Relaxed structures: Fm-3m NaCl(110) on P63/mmc CuAlO2(10-10)

3 cells of NaCl(110) on 2 of CuAlO2(10-10), with [001] along [1-210]; the film is strained by +2.1% and −4.1% in the plane and +1.8% along its normal. The learned potential PET-MAD placed the film on the substrate, for up to three pairs of terminations. DFT then relaxed up to 6 Å on each side of the interface, with the rest of the substrate held and the rest of the film rigid, and the same atoms of each slab alone.

The interface (32 Al, 30 Cl, 32 Cu, 30 Na and 64 O atoms), relaxed in r2SCAN+rVV10:
188
Lattice="5.667 0 0 0 11.297 0 0 0 53.76" pbc="T T F"
Cu 0 2.819 7.441
Cu 2.834 2.819 7.441
O 0 0.961 7.471
O 2.833 0.961 7.471
O 2.831 4.678 7.472
O 5.665 4.678 7.472
Al 1.416 0.203 8.289
Al 4.25 0.203 8.289
Al 1.415 5.437 8.288
Al 4.249 5.437 8.288
O 2.831 6.596 8.998
O 5.665 6.596 8.998
O 2.833 10.343 9.001
O 5.666 10.343 9.001
Cu 2.831 8.469 9.099
Cu 5.665 8.469 9.099
O 1.417 0.965 9.976
O 4.251 0.965 9.976
Cu 1.416 2.822 9.974
Cu 4.249 2.822 9.974
O 1.416 4.679 9.977
O 4.249 4.679 9.977
Al 2.833 5.67 10.735
Al 5.666 5.67 10.735
Al 0 11.273 10.736
Al 2.833 11.273 10.736
O 1.416 6.624 11.548
O 4.25 6.624 11.548
Cu 1.418 8.472 11.54
Cu 4.251 8.472 11.54
O 1.417 10.319 11.549
O 4.251 10.319 11.549
O 0 0.956 12.381
O 2.834 0.956 12.381
Cu 0.001 2.824 12.377
Cu 2.834 2.824 12.377
O 2.833 4.691 12.38
O 5.666 4.691 12.38
Al 1.417 0 13.197
Al 4.25 0 13.197
Al 1.417 5.649 13.197
Al 4.25 5.649 13.197
O 0 6.611 14.015
O 2.834 6.611 14.015
Cu 0 8.473 14.015
Cu 2.834 8.473 14.015
O 0 10.334 14.015
O 2.834 10.334 14.015
O 1.417 0.963 14.833
O 4.25 0.963 14.833
Cu 1.417 2.824 14.833
Cu 4.25 2.824 14.833
O 1.417 4.686 14.833
O 4.25 4.686 14.833
Al 0 0 15.651
Al 2.834 0 15.651
Al 0 5.649 15.651
Al 2.834 5.649 15.651
O 1.417 6.611 16.469
O 4.25 6.611 16.469
Cu 1.417 8.473 16.469
Cu 4.25 8.473 16.469
O 1.417 10.334 16.469
O 4.25 10.334 16.469
O 0 0.963 17.287
O 2.834 0.963 17.287
Cu 0 2.824 17.287
Cu 2.834 2.824 17.287
O 0 4.686 17.287
O 2.834 4.686 17.287
Al 1.417 0 18.105
Al 4.25 0 18.105
Al 1.417 5.649 18.105
Al 4.25 5.649 18.105
O 0 6.611 18.923
O 2.834 6.611 18.923
Cu 0 8.473 18.923
Cu 2.834 8.473 18.923
O 0 10.334 18.923
O 2.834 10.334 18.923
O 1.417 0.963 19.741
O 4.25 0.963 19.741
Cu 1.417 2.824 19.741
Cu 4.25 2.824 19.741
O 1.417 4.686 19.741
O 4.25 4.686 19.741
Al 0 0 20.559
Al 2.834 0 20.559
Al 0 5.649 20.559
Al 2.834 5.649 20.559
O 1.424 6.607 21.373
O 4.243 6.607 21.373
Cu 1.427 8.474 21.379
Cu 4.24 8.474 21.379
O 1.423 10.341 21.377
O 4.244 10.341 21.377
O 0 0.977 22.204
O 2.834 0.977 22.207
Cu 0 2.825 22.201
Cu 2.833 2.825 22.208
O 0 4.673 22.201
O 2.833 4.673 22.203
Al 1.432 0.023 23.023
Al 4.236 0.022 23.023
Al 1.433 5.63 23.016
Al 4.232 5.629 23.016
O 5.665 6.626 23.722
Cu 5.666 8.476 23.748
O 0.001 10.326 23.738
O 2.834 6.599 23.837
Cu 2.834 8.474 23.823
O 2.834 10.35 23.839
Cu 1.384 2.827 24.639
Cu 4.282 2.825 24.639
O 1.402 0.965 24.738
O 4.267 0.962 24.739
O 1.399 4.691 24.726
O 4.264 4.688 24.726
Al 5.665 5.849 25.345
Al 0 11.094 25.374
Al 2.833 5.74 25.588
Al 2.835 11.2 25.584
O 1.357 6.629 26.243
Cu 1.417 8.475 26.152
Cu 4.25 8.458 26.16
O 4.312 6.608 26.267
O 1.364 10.335 26.264
O 4.303 10.321 26.254
Cl 2.864 1.302 27.76
Cl 2.768 4.595 27.779
Na 0.037 1.984 28.198
Na 0.098 6.027 28.233
Na 5.661 9.642 28.297
Cl 2.831 8.958 28.635
Na 2.845 3.597 30.227
Cl 0 3.78 30.196
Na 2.843 11.128 30.174
Cl 0.012 0.091 30.264
Cl 0.012 7.484 30.422
Na 2.856 7.382 30.571
Cl 2.841 1.79 32.243
Na 0.007 1.861 32.309
Cl 2.841 5.472 32.331
Na 0.009 5.566 32.337
Na 0.013 9.411 32.313
Cl 2.846 9.374 32.386
Cl 0.009 3.695 34.331
Na 2.843 3.695 34.331
Cl 0.009 7.461 34.331
Na 2.843 7.461 34.331
Cl 0.009 11.226 34.331
Na 2.843 11.226 34.331
Na 0.009 1.812 36.33
Cl 2.843 1.812 36.33
Na 0.009 5.578 36.33
Cl 2.843 5.578 36.33
Na 0.009 9.344 36.33
Cl 2.843 9.344 36.33
Cl 0.009 3.695 38.328
Na 2.843 3.695 38.328
Cl 0.009 7.461 38.328
Na 2.843 7.461 38.328
Cl 0.009 11.226 38.328
Na 2.843 11.226 38.328
Na 0.009 1.812 40.326
Cl 2.843 1.812 40.326
Na 0.009 5.578 40.326
Cl 2.843 5.578 40.326
Na 0.009 9.344 40.326
Cl 2.843 9.344 40.326
Cl 0.009 3.694 42.342
Na 2.838 3.696 42.294
Cl 0.009 7.46 42.342
Na 2.838 7.462 42.294
Cl 0.009 11.226 42.342
Na 2.838 11.227 42.294
Cl 2.843 1.813 44.3
Cl 2.843 5.579 44.3
Cl 2.843 9.344 44.3
Na 0.016 1.815 44.387
Na 0.016 5.58 44.387
Na 0.016 9.346 44.387
Na 2.844 3.693 46.161
Na 2.844 7.459 46.161
Na 2.844 11.225 46.161
Cl 0.012 3.695 46.349
Cl 0.012 7.461 46.349
Cl 0.012 11.227 46.349

The strained slab of Fm-3m NaCl(110) alone (30 Cl and 30 Na atoms), relaxed in r2SCAN+rVV10:
60
Lattice="5.667 0 0 0 11.297 0 0 0 32" pbc="T T F"
Cl 2.844 1.844 6.98
Cl 2.844 5.61 6.98
Cl 2.844 9.376 6.98
Na 0.008 1.845 7.165
Na 0.008 5.61 7.165
Na 0.008 9.376 7.165
Na 2.844 3.729 8.942
Na 2.844 7.494 8.942
Na 2.844 11.26 8.942
Cl 0.009 3.73 9.029
Cl 0.009 7.495 9.029
Cl 0.009 11.261 9.029
Na 0.01 1.847 11.031
Cl 2.843 1.845 10.989
Na 0.01 5.613 11.031
Cl 2.843 5.611 10.989
Na 0.01 9.378 11.031
Cl 2.843 9.376 10.989
Cl 0.011 3.729 13.002
Na 2.844 3.729 13.002
Cl 0.011 7.494 13.002
Na 2.844 7.494 13.002
Cl 0.011 11.26 13.002
Na 2.844 11.26 13.002
Na 0.011 1.846 15
Cl 2.844 1.846 15
Na 0.011 5.612 15
Cl 2.844 5.612 15
Na 0.011 9.377 15
Cl 2.844 9.377 15
Cl 0.011 3.729 16.998
Na 2.844 3.729 16.998
Cl 0.011 7.494 16.998
Na 2.844 7.494 16.998
Cl 0.011 11.26 16.998
Na 2.844 11.26 16.998
Na 0.011 1.846 18.996
Cl 2.844 1.846 18.996
Na 0.011 5.612 18.996
Cl 2.844 5.612 18.996
Na 0.011 9.377 18.996
Cl 2.844 9.377 18.996
Cl 0.011 3.728 21.012
Na 2.84 3.73 20.965
Cl 0.011 7.494 21.012
Na 2.84 7.495 20.965
Cl 0.011 11.259 21.012
Na 2.84 11.261 20.965
Cl 2.845 1.847 22.97
Cl 2.845 5.612 22.97
Cl 2.845 9.378 22.97
Na 0.017 1.848 23.058
Na 0.017 5.614 23.058
Na 0.017 9.38 23.058
Na 2.846 3.727 24.832
Na 2.846 7.492 24.832
Na 2.846 11.258 24.832
Cl 0.014 3.729 25.02
Cl 0.014 7.495 25.02
Cl 0.014 11.26 25.02
